Relaxed surfaces of Ga4BiSb3 (I-42m)

Miller indices refer to the conventional cell with roughly a = 6.2 Å, c = 12.4 Å. A slab's termination, or an adsorbate's site, needn't be the most stable one. Unless it was free, the lattice is the bulk crystal's, which may come from another functional.

A (110) slab (3 Bi, 12 Ga and 9 Sb atoms), relaxed in r2SCAN with the first 8 atoms held:
24
Lattice="7.5787 0 0 -2.5263 7.1452 0 0 0 25.4436" pbc="T T F"
Ga 3.808 2.666 11.606
Sb 3.789 0 11.65
Sb -1.263 3.573 11.65
Ga -1.245 6.239 11.695
Sb 0 0 13.838
Ga -0.044 2.656 13.838
Bi 2.526 3.573 13.838
Ga 2.533 6.302 13.838
Sb -1.109 3.449 7.048
Sb 1.431 7.041 7.048
Ga 4.148 2.426 7.796
Ga -0.882 5.983 7.751
Ga -0.038 2.764 9.406
Ga 2.433 6.26 9.406
Bi 7.54 0.027 9.488
Sb 2.494 3.595 9.47
Sb 3.746 0.028 15.991
Sb 6.275 3.604 15.991
Ga 3.763 2.698 16.147
Ga -1.309 6.285 16.064
Ga 0.353 2.455 17.679
Ga 2.855 5.994 17.679
Sb 2.648 3.486 18.454
Bi -2.358 7.026 18.517

A (102) slab (5 Bi, 20 Ga and 15 Sb atoms), relaxed in r2SCAN:
40
Lattice="6.1879 0 0 0 17.5021 0 0 0 23.288" pbc="T T F"
Bi 3.206 2.2 6.945
Sb 3.174 6.55 7.046
Sb 3.191 10.968 7.032
Sb 3.147 15.287 7.034
Ga 1.84 4.398 7.776
Ga 1.93 8.767 7.755
Ga 1.871 13.108 7.802
Ga 1.884 17.482 7.781
Ga 4.522 15.317 9.334
Ga 4.493 2.177 9.396
Ga 4.453 6.511 9.4
Ga 4.434 10.997 9.407
Sb 6.044 0.002 9.453
Sb 6.037 4.362 9.486
Bi 6.026 8.76 9.452
Sb 6.041 13.127 9.484
Ga 1.401 0.023 11.626
Sb 2.98 2.182 11.621
Ga 1.455 4.377 11.624
Sb 2.986 6.563 11.644
Bi 3.019 15.314 11.644
Ga 1.455 8.749 11.664
Sb 2.98 10.945 11.667
Ga 1.401 13.104 11.662
Sb 6.041 0 13.804
Bi 6.026 4.367 13.836
Sb 6.037 8.765 13.802
Sb 6.044 13.124 13.835
Ga 4.434 2.13 13.881
Ga 4.453 6.616 13.888
Ga 4.493 10.949 13.892
Ga 4.522 15.312 13.955
Ga 1.871 0.019 15.486
Ga 1.93 4.359 15.533
Ga 1.84 8.729 15.512
Ga 1.884 13.147 15.507
Sb 3.174 6.576 16.242
Sb 3.191 2.159 16.256
Bi 3.206 10.927 16.343
Sb 3.147 15.342 16.254

A (101) slab (6 Bi, 24 Ga and 18 Sb atoms), relaxed in r2SCAN:
48
Lattice="6.1879 0 0 0 13.8367 0 0 0 31.0639" pbc="T T F"
Bi 5.596 0.617 7.368
Sb 6.177 9.71 8.327
Sb 3.4 2.455 8.459
Ga 4.902 12.061 8.509
Ga 2.909 5.349 8.65
Ga 1.42 0.806 9.323
Ga 4.901 7.735 9.614
Sb 0.108 5.456 9.811
Sb 2.823 12.466 10.052
Ga 4.662 3.427 10.632
Ga 1.396 10.275 10.553
Sb 2.967 8.254 11.367
Sb 6.162 1.413 11.479
Ga 1.372 6.205 12.038
Ga 4.494 13.215 12.043
Bi 3.038 4.15 12.741
Bi 6.081 11.064 12.711
Ga 4.509 8.964 13.448
Ga 1.481 2.05 13.552
Sb 6.092 6.925 14.143
Sb 3.043 0 14.189
Ga 1.5 11.76 14.825
Ga 4.582 4.858 14.878
Sb 3 9.67 15.503
Sb 6.094 2.783 15.561
Ga 4.594 0.693 16.239
Ga 1.488 7.595 16.186
Sb 2.998 5.528 16.921
Sb 6.137 12.453 16.875
Ga 4.575 10.403 17.512
Ga 1.415 3.489 17.616
Bi 6.132 8.303 18.323
Bi 2.987 1.389 18.353
Ga 4.466 6.248 19.026
Ga 1.4 13.075 19.021
Sb 3.068 11.04 19.585
Sb 6.061 4.199 19.697
Ga 1.568 9.026 20.432
Ga 4.49 2.178 20.51
Sb 5.916 13.824 21.012
Sb 3.202 6.997 21.253
Ga 1.807 4.718 21.45
Ga 4.514 11.647 21.741
Ga 6.003 7.104 22.413
Ga 1.808 0.392 22.555
Sb 0.306 9.998 22.605
Sb 3.083 2.743 22.737
Bi 2.502 11.836 23.696
